Relaxed surfaces of La3SbN (R-3m)

Miller indices refer to the conventional cell with roughly a = 7.1 Å, c = 26.8 Å. A slab's termination, or an adsorbate's site, needn't be the most stable one. Unless it was free, the lattice is the bulk crystal's, which may come from another functional.

A (10-11) slab (36 La, 12 N and 12 Sb atoms, net moment 7.6 μB), relaxed in r2SCAN:
60
Lattice="7.134 0 0 0 18.3497 0 0 0 27.6812" pbc="T T F"
La 3.567 0.294 7.981
Sb 0 18.31 8.163
La 3.567 12.512 9.138
La 0 3.146 9.237
Sb 0 12.591 9.328
Sb 3.567 3.298 9.409
La 1.664 6.434 9.475
La 5.47 6.434 9.475
La 1.79 15.688 9.48
La 5.344 15.688 9.48
N 3.567 17.489 9.914
N 0 8.091 10.19
La 1.728 9.808 10.735
La 5.406 9.808 10.735
N 3.567 14.468 10.679
N 0 5.235 10.818
La 1.753 0.567 11.099
La 5.381 0.567 11.099
N 3.567 11.507 11.284
N 0 2.326 11.559
La 1.731 4.022 12.24
La 5.403 4.022 12.24
La 1.837 13.206 12.168
La 5.297 13.206 12.168
Sb 3.567 7.147 12.392
La 0 7.14 12.511
Sb 0 16.262 12.519
La 3.567 16.331 12.482
La 3.567 10.53 13.699
Sb 0 10.564 13.735
Sb 3.567 1.385 13.946
La 0 1.419 13.983
La 3.567 4.808 15.17
La 0 13.968 15.199
Sb 3.567 14.037 15.162
Sb 0 4.801 15.289
La 1.836 7.926 15.441
La 5.298 7.926 15.441
La 1.73 17.092 15.513
La 5.404 17.092 15.513
N 3.567 9.622 16.122
N 0 0.441 16.397
La 1.814 11.382 16.583
La 5.32 11.382 16.583
La 1.839 2.14 16.946
La 5.295 2.14 16.946
N 3.567 6.713 16.863
N 0 15.83 17.002
N 3.567 3.857 17.491
N 0 12.809 17.767
La 1.903 5.514 18.206
La 5.231 5.514 18.206
La 1.777 14.611 18.201
La 5.357 14.611 18.201
Sb 0 8.651 18.272
La 3.567 8.803 18.444
Sb 3.567 17.708 18.353
La 0 17.786 18.544
Sb 3.567 11.988 19.519
La 0 11.655 19.7

A (10-14) slab (27 La, 9 N and 9 Sb atoms, net moment 6.1 μB), relaxed in r2SCAN with the first 18 atoms held:
45
Lattice="7.134 0 0 0 12.1571 0 0 0 29.271" pbc="T T F"
La 1.753 9.442 12.364
La 5.381 9.442 12.364
N 0 7.644 12.644
La 1.784 5.878 12.871
La 5.351 5.878 12.871
N 3.567 4.111 13.099
La 1.814 2.313 13.379
La 5.32 2.313 13.379
Sb 0 11.58 14.618
La 3.567 11.571 14.674
N 3.567 1.892 15.143
La 0 7.971 15.143
Sb 3.567 7.971 15.143
La 3.567 4.371 15.612
Sb 0 4.362 15.668
La 1.814 1.471 16.907
La 5.32 1.471 16.907
N 3.567 11.831 17.187
La 4.944 4.824 7.927
La 1.267 2.266 8.007
La 4.879 1.1 8.055
N 3.568 3.143 8.168
N 0.007 0.28 8.59
La 1.574 10.713 8.643
La 5.311 9.893 9.009
La 0.168 7.323 10.128
Sb 3.629 7.226 10.195
N 0.085 9.937 10.502
La 3.425 3.646 10.642
Sb 7.016 3.822 10.65
Sb 3.565 0.095 11.114
La 7.03 0.259 11.057
La 5.411 10.033 17.197
La 1.784 9.973 17.287
La 5.341 6.39 17.751
N 7.114 8.199 17.8
La 1.638 6.305 18.249
Sb 3.567 3.468 19.073
Sb 0.007 12.045 19.42
La 3.606 12.018 19.588
La 0.024 3.318 19.674
N 6.77 5.727 19.692
Sb 3.613 8.584 19.88
La 7.113 8.689 20.102
La 5.022 5.757 21.103

A (01-12) slab (18 La, 6 N and 6 Sb atoms, net moment 0.8 μB), relaxed in r2SCAN:
30
Lattice="7.134 0 0 0 9.8439 0 0 0 26.8628" pbc="T T F"
La 6.054 1.331 8.157
La 3.481 4.112 8.235
Sb 7.063 4.403 8.37
N 4.216 2.074 9.078
La 1.73 6.748 10.247
La 5.217 6.814 10.248
N 3.471 4.871 10.441
La 3.367 0.203 10.594
Sb 7.053 0.029 10.857
La 1.653 3.148 11.087
La 5.257 3.206 11.149
N 3.472 7.745 11.687
La 3.463 5.476 13.015
Sb 7.038 5.438 13.079
La 1.647 8.533 13.418
La 5.214 8.569 13.444
Sb 3.471 1.821 13.784
La 7.03 1.783 13.848
N 7.039 9.358 15.176
La 1.69 4.053 15.714
La 5.22 4.111 15.776
Sb 3.486 7.23 16.006
La 6.934 7.055 16.269
N 7.038 2.388 16.422
La 1.65 0.445 16.615
La 5.297 0.511 16.616
N 0.649 5.185 17.785
Sb 3.496 2.856 18.493
La 7.048 3.147 18.628
La 2.486 5.928 18.705

A (01-15) slab (27 La, 9 N and 9 Sb atoms, net moment 5.6 μB), relaxed in r2SCAN with the first 17 atoms held:
45
Lattice="7.134 0 0 3.567 13.637 0 0 0 27.7918" pbc="T T F"
La 5.381 7.042 11.871
La 8.887 7.042 11.871
La 1.784 1.974 12.344
La 5.351 1.974 12.344
N 7.134 8.793 12.344
La 5.381 10.544 12.816
La 8.887 10.544 12.816
La 3.567 4.669 13.931
Sb 7.134 4.725 13.941
N 3.567 2.15 14.116
Sb 3.567 13.279 14.369
La 7.134 13.279 14.369
N 7.134 10.77 14.621
Sb 3.567 8.195 14.796
La 7.134 8.251 14.807
La 1.814 2.377 15.921
La 5.32 2.377 15.921
La 3.954 11.339 7.466
N 3.636 13.255 8.337
La 1.801 6.734 8.424
La 5.354 6.74 8.399
La 5.491 1.28 8.725
La 1.724 1.389 8.787
N 7.124 6.868 9.891
La 7.16 9.585 9.859
Sb 3.572 9.337 10.033
Sb 3.556 4.304 10.317
N 7.115 1.728 10.416
La 7.133 4.283 10.468
La 3.592 12.791 10.815
Sb 7.155 12.977 10.897
La 9.089 10.831 16.208
La 5.412 10.921 16.447
N 3.577 4.087 16.585
La 1.838 5.992 16.922
La 5.356 5.988 16.868
Sb 3.612 0.022 17.84
La 3.676 13.585 18.06
Sb 7.188 8.618 18.201
N 3.097 11.193 18.366
Sb 7.145 3.49 18.539
N 3.61 6.307 18.525
La 3.612 3.93 18.913
La 3.772 8.558 18.947
La 8.436 11.19 19.647

A (10-14) slab (27 La, 9 N and 9 Sb atoms, net moment 4.1 μB), relaxed in r2SCAN with the first 15 atoms held:
45
Lattice="7.134 0 0 0 12.1571 0 0 0 28.0321" pbc="T T F"
La 1.753 9.442 12.364
La 5.381 9.442 12.364
N 0 7.644 12.644
La 1.784 5.878 12.871
La 5.351 5.878 12.871
N 3.567 4.111 13.099
La 1.814 2.313 13.379
La 5.32 2.313 13.379
Sb 0 11.58 14.618
La 3.567 11.571 14.674
N 3.567 1.892 15.143
La 0 7.971 15.143
Sb 3.567 7.971 15.143
La 3.567 4.371 15.612
Sb 0 4.362 15.668
La 1.933 5.335 7.879
La 5.201 5.335 7.879
N 3.567 3.638 8.132
La 1.786 1.696 8.348
La 5.348 1.696 8.348
N 0 12.134 8.572
La 1.671 10.291 8.785
La 5.463 10.291 8.785
Sb 3.567 7.379 10.133
La 0 7.312 10.191
N 0 9.904 10.541
Sb 0 3.774 10.558
La 3.567 3.752 10.664
Sb 3.567 0.18 11.028
La 0 0.201 11.123
La 1.76 1.525 16.899
La 5.374 1.525 16.899
La 1.745 10.076 17.258
La 5.389 10.076 17.258
N 3.567 11.888 17.454
N 0 8.284 17.817
La 1.761 6.366 17.988
La 5.373 6.366 17.988
Sb 3.567 3.505 19.006
N 0 5.841 19.541
Sb 0 12.106 19.485
La 3.567 12.123 19.701
La 0 3.634 19.788
Sb 3.567 8.687 19.814
La 0 8.366 20.109

A (10-11) slab (18 La, 6 N and 6 Sb atoms, net moment 5.2 μB), relaxed in r2SCAN with the first 14 atoms held:
30
Lattice="7.134 0 0 -3.567 9.1749 0 0 0 26.35" pbc="T T F"
La 1.814 2.655 10.823
La 5.32 2.655 10.823
La 3.567 5.815 11.134
Sb 0 5.779 11.178
Sb 0 0 12.509
La 3.567 0 12.509
Sb 3.567 3.396 13.841
La 0 3.36 13.885
La -1.753 6.52 14.196
La 1.753 6.52 14.196
N 0 8.221 14.843
La 1.784 0.693 15.52
La 5.351 0.693 15.52
N 0 5.281 15.52
La 3.567 1.988 7.833
Sb 0 2.106 8.002
La -1.878 5.15 8.106
La 1.878 5.15 8.106
N 3.567 6.767 8.876
N 3.567 3.892 9.437
La -1.828 8.479 9.444
La 1.828 8.479 9.444
N 3.567 0.95 10.066
N 0 2.307 16.546
La 1.743 4.115 16.889
La 5.391 4.115 16.889
Sb 3.567 7.25 17.05
La 0 7.371 17.203
Sb 3.567 1.5 18.281
La 0 1.168 18.498

A (11-20) slab (27 La, 9 N and 9 Sb atoms, net moment 8.2 μB), relaxed in r2SCAN:
45
Lattice="9.8439 0 0 4.6737 11.2228 0 0 0 26.341" pbc="T T F"
La 10.386 5.863 7.886
La 4.255 5.373 7.956
La 8.337 2.644 8.1
N 9.35 4.186 9.444
N 12.138 5.539 9.521
La 12.737 8.121 9.514
La 1.862 3.08 9.57
Sb 9.804 0.135 9.742
Sb 5.414 2.704 9.738
N 4.969 6.812 9.679
La 7.281 5.755 9.758
Sb 9.257 8.565 9.798
La 5.904 8.508 11.294
La 3.208 0.247 11.362
La 10.444 5.794 11.437
La 11.42 11.001 11.353
La 4.005 5.366 11.466
La 8.69 2.9 11.564
La 0.042 0.031 13.171
N 4.876 0.014 13.171
N 7.627 1.208 13.171
La 5.45 2.482 13.171
Sb 1.931 3.045 13.171
Sb 7.241 5.669 13.171
Sb 12.613 8.157 13.171
La 9.086 8.739 13.171
N 6.868 9.921 13.171
La 8.69 2.9 14.777
La 4.005 5.366 14.875
La 10.444 5.794 14.904
La 3.208 0.247 14.979
La 5.904 8.508 15.047
La 11.42 11.001 14.988
Sb 9.257 8.565 16.543
Sb 9.804 0.135 16.599
Sb 5.414 2.704 16.603
La 7.281 5.755 16.583
N 4.969 6.812 16.662
La 1.862 3.08 16.771
N 12.138 5.539 16.82
La 12.737 8.121 16.827
N 9.35 4.186 16.897
La 8.337 2.644 18.241
La 4.255 5.373 18.385
La 10.386 5.863 18.455

A (01-15) slab (27 La, 9 N and 9 Sb atoms, net moment 3.1 μB), relaxed in r2SCAN with the first 15 atoms held:
45
Lattice="7.134 0 0 3.567 13.637 0 0 0 26.6776" pbc="T T F"
La 5.381 7.042 11.871
La 8.887 7.042 11.871
La 1.784 1.974 12.344
La 5.351 1.974 12.344
N 7.134 8.793 12.344
La 5.381 10.544 12.816
La 8.887 10.544 12.816
La 3.567 4.669 13.931
Sb 7.134 4.725 13.941
N 3.567 2.15 14.116
Sb 3.567 13.279 14.369
La 7.134 13.279 14.369
N 7.134 10.77 14.621
Sb 3.567 8.195 14.796
La 7.134 8.251 14.807
La 5.232 11.588 7.965
La 9.036 11.588 7.965
N 3.567 13.287 8.297
La 5.37 6.814 8.385
La 8.898 6.814 8.385
La 1.664 1.538 8.716
La 5.47 1.538 8.716
N 7.134 6.819 9.889
Sb 3.567 9.357 9.978
La 7.134 9.514 9.97
Sb 3.567 4.326 10.326
N 7.134 1.737 10.464
La 7.134 4.314 10.495
Sb 7.134 12.923 10.698
La 3.567 12.851 10.842
La 1.789 2.311 15.942
La 5.345 2.311 15.942
La 5.385 10.927 16.524
La 8.883 10.927 16.524
N 3.567 4.044 16.586
La 1.771 5.938 16.902
La 5.363 5.938 16.902
Sb 3.567 0.042 17.788
N 3.567 11.278 18.012
Sb 7.134 8.566 18.174
N 3.567 6.354 18.478
La 3.567 13.458 18.5
Sb 7.134 3.475 18.596
La 3.567 8.543 18.841
La 3.567 3.887 18.879

A (10-14) slab (27 La, 9 N and 9 Sb atoms, net moment 8.2 μB), relaxed in r2SCAN:
45
Lattice="7.134 0 0 0 12.1571 0 0 0 29.271" pbc="T T F"
La 5.547 9.98 7.935
La 1.575 6.95 8.25
N 6.824 8.298 8.225
La 5.329 6.328 8.539
La 0.064 3.475 9.65
Sb 3.643 3.581 9.807
N 0.108 6.039 10.002
La 3.353 0.16 10.051
Sb 7.045 12.115 10.248
Sb 3.655 8.529 10.596
La 0.143 8.608 10.696
La 1.804 5.675 11.813
N 0.005 3.823 12.036
La 5.468 5.67 11.952
N 3.57 0.265 12.369
La 1.781 2.086 12.485
La 5.379 2.063 12.531
La 5.3 10.648 12.841
La 1.765 10.686 12.929
Sb 0.023 7.806 14.122
La 3.552 7.795 14.174
La 0.042 4.186 14.636
Sb 3.586 4.186 14.636
N 3.585 10.265 14.636
Sb 0.023 0.567 15.149
La 3.552 0.578 15.097
La 1.765 9.844 16.342
La 5.3 9.882 16.43
La 5.379 6.31 16.74
La 1.781 6.287 16.786
N 3.57 8.107 16.902
N 0.005 4.55 17.235
La 5.468 2.702 17.319
La 1.804 2.698 17.458
La 0.143 11.922 18.575
Sb 3.655 12.001 18.675
Sb 7.045 8.415 19.023
La 3.353 8.213 19.22
N 0.108 2.334 19.269
Sb 3.643 4.791 19.464
La 0.064 4.898 19.621
La 5.329 2.045 20.732
N 6.824 0.074 21.046
La 1.575 1.423 21.021
La 5.547 10.55 21.336

A (1 0 -1 10) slab (45 La, 15 N and 15 Sb atoms, net moment 6 μB), relaxed in r2SCAN:
75
Lattice="7.134 0 0 0 22.4512 0 0 0 27.9418" pbc="T T F"
La 0.397 19.697 7.373
La 3.519 13.473 8.13
La 1.688 5.891 8.539
La 5.289 5.88 8.534
Sb 7.062 13.886 8.816
N 0.057 18.262 8.855
N 3.5 11.604 9.134
La 3.55 21.896 9.172
N 7.06 4.512 9.274
Sb 7.03 22.33 9.26
La 3.494 9.206 9.385
La 5.429 16.771 9.588
Sb 7.049 8.638 9.741
La 1.722 16.686 9.737
La 1.691 2.706 10.138
La 5.277 2.719 10.159
La 1.703 11.648 10.819
La 5.297 11.626 10.825
N 3.471 1.048 10.882
La 7.107 19.401 11.073
Sb 3.518 19.326 11.279
Sb 3.487 5.607 11.412
N 7.018 16.93 11.501
La 7.048 5.499 11.607
N 3.487 10.036 11.702
Sb 3.49 14.464 12.036
La 7.061 14.484 12.156
La 1.708 22.192 12.244
La 5.27 22.213 12.266
La 1.724 8.491 12.665
La 5.239 8.487 12.687
La 3.477 2.556 13.234
Sb 7.053 2.564 13.343
La 5.271 17.22 13.323
La 1.697 17.233 13.354
N 7.058 6.978 13.605
N 3.458 0.109 13.971
La 3.484 11.334 13.971
Sb 7.056 11.334 13.971
N 7.058 15.691 14.337
La 1.697 5.436 14.588
La 5.271 5.449 14.619
Sb 7.053 20.105 14.599
La 3.477 20.112 14.708
La 1.724 14.178 15.277
La 5.239 14.182 15.254
La 1.708 0.477 15.697
La 5.27 0.456 15.676
La 7.061 8.185 15.786
Sb 3.49 8.205 15.906
N 3.487 12.632 16.24
La 7.048 17.17 16.335
N 7.018 5.739 16.441
Sb 3.487 17.062 16.53
Sb 3.518 3.343 16.662
La 7.107 3.267 16.869
La 1.703 11.02 17.123
La 5.297 11.043 17.117
N 3.471 21.621 17.06
La 5.277 19.949 17.783
La 1.691 19.962 17.804
La 1.722 5.983 18.204
Sb 7.049 14.031 18.201
La 5.429 5.898 18.354
La 3.494 13.463 18.556
Sb 7.03 0.339 18.682
N 7.06 18.157 18.668
La 3.55 0.773 18.77
N 3.5 11.065 18.807
N 0.057 4.407 19.087
Sb 7.062 8.783 19.126
La 1.688 16.777 19.403
La 5.289 16.789 19.407
La 3.519 9.196 19.812
La 0.397 2.972 20.569

A (11-26) slab (36 La, 12 N and 12 Sb atoms, net moment 8.2 μB), relaxed in r2SCAN with the first 25 atoms held:
60
Lattice="12.1571 0 0 -4.1864 11.6257 0 0 0 27.2522" pbc="T T F"
Sb 3.784 3.552 11.547
N 9.863 3.552 11.547
La 1.691 9.364 11.547
La 7.385 3.735 11.978
La 5.256 9.535 12.026
Sb 0.175 0.063 12.458
La -1.873 5.855 12.486
N 3.458 7.812 12.454
La 3.784 0.268 12.941
La 1.691 6.081 12.941
Sb 7.394 0.474 13.424
N -0.076 4.351 13.428
La 5.256 6.308 13.396
La 10.284 2.628 13.856
La 8.155 8.428 13.904
La 1.691 2.798 14.335
Sb -0.402 8.611 14.335
N 5.677 8.611 14.335
La 5.256 2.968 14.814
La 3.198 8.794 14.767
N 3.458 1.245 15.242
Sb 8.146 5.122 15.246
La 6.098 10.914 15.274
La -0.402 5.327 15.729
La -2.495 11.14 15.729
La -2.572 7.812 7.995
La 0.398 9.732 8.431
La 6.175 4.466 8.705
N -2.626 9.906 8.894
Sb 3.73 10.162 9.031
La 9.698 4.253 9.215
La 7.109 9.889 9.2
La 2.219 0.506 9.463
N 7.507 2.999 9.644
Sb 0.097 6.679 9.839
La 5.898 1.032 10.143
La 3.589 6.949 10.117
N -0.16 10.918 10.465
La 9.415 1.25 10.579
Sb 7.414 6.969 10.712
La 0.313 3.422 11.139
La -1.939 9.185 11.217
Sb 3.182 5.499 16.161
La 1.111 11.341 16.172
La 8.255 1.877 16.567
N 7.738 9.513 16.615
La 5.886 7.722 16.671
Sb -0.402 2.021 16.974
N 5.681 2.011 17.249
La -2.646 7.825 17.276
La 3.134 2.172 17.569
N -0.796 6.426 17.852
Sb 3.974 10.271 17.905
La 6.118 4.399 17.976
La 0.965 7.804 17.984
La 7.44 10.686 18.507
La 9.868 4.359 18.656
Sb -1.056 10.528 18.677
N 7.972 3.094 18.761
La 6.534 1.3 19.317

A (11-26) slab (36 La, 12 N and 12 Sb atoms, net moment 9.2 μB), relaxed in r2SCAN with the first 22 atoms held:
60
Lattice="12.1571 0 0 -4.1864 11.6257 0 0 0 27.7315" pbc="T T F"
La 10.064 2.53 12.002
La 7.971 8.342 12.002
N 8.297 0.799 12.49
La 1.471 2.756 12.458
Sb -0.577 8.548 12.486
La 2.313 10.702 12.917
La 4.371 4.876 12.965
N 1.892 5.059 13.396
Sb 7.971 5.059 13.396
La 5.878 10.872 13.396
La -0.586 5.242 13.828
La -2.715 11.042 13.876
Sb 4.362 1.571 14.307
La 2.313 7.362 14.335
N 7.644 9.319 14.303
La 7.971 1.776 14.79
La 5.878 7.589 14.79
La -2.715 7.815 15.246
Sb -0.577 1.981 15.274
N 4.111 5.858 15.278
La 2.313 4.135 15.705
La 0.184 9.935 15.753
La 2.734 0.786 7.575
La 5.972 1.289 8.494
N -0.734 10.752 8.865
La -2.686 9.23 8.979
Sb 8.614 3.16 9.066
La -0.085 2.967 9.192
La 1.202 9.515 9.444
Sb 3.578 3.319 9.752
La 6.535 5.842 9.779
N 8.284 7.253 9.82
La 4.484 11.46 10.206
La -1.966 5.872 10.459
N 1.814 11.591 10.528
Sb -0.004 0.03 10.792
La 1.638 5.903 11.014
La 3.514 0.165 11.139
N -0.206 4.21 11.194
Sb 4.376 8.147 11.566
La 6.459 2.358 11.671
La 5.878 4.147 15.996
Sb 3.776 10.112 16.119
N -2.36 10.033 16.333
La 9.501 4.471 16.497
La 7.326 10.161 16.666
Sb 0.131 6.678 16.938
La 2.267 0.857 17.102
N 7.665 2.743 17.229
La 3.845 6.758 17.531
Sb 7.358 6.896 17.84
La 5.902 0.795 17.884
N -0.111 11.03 17.903
La 9.551 1.565 18.246
La -1.545 9.383 18.525
Sb 3.824 3.53 18.644
La 0.422 3.85 18.601
N 10.139 3.768 18.861
La 7.051 3.907 19.256
La 9.827 5.727 19.862
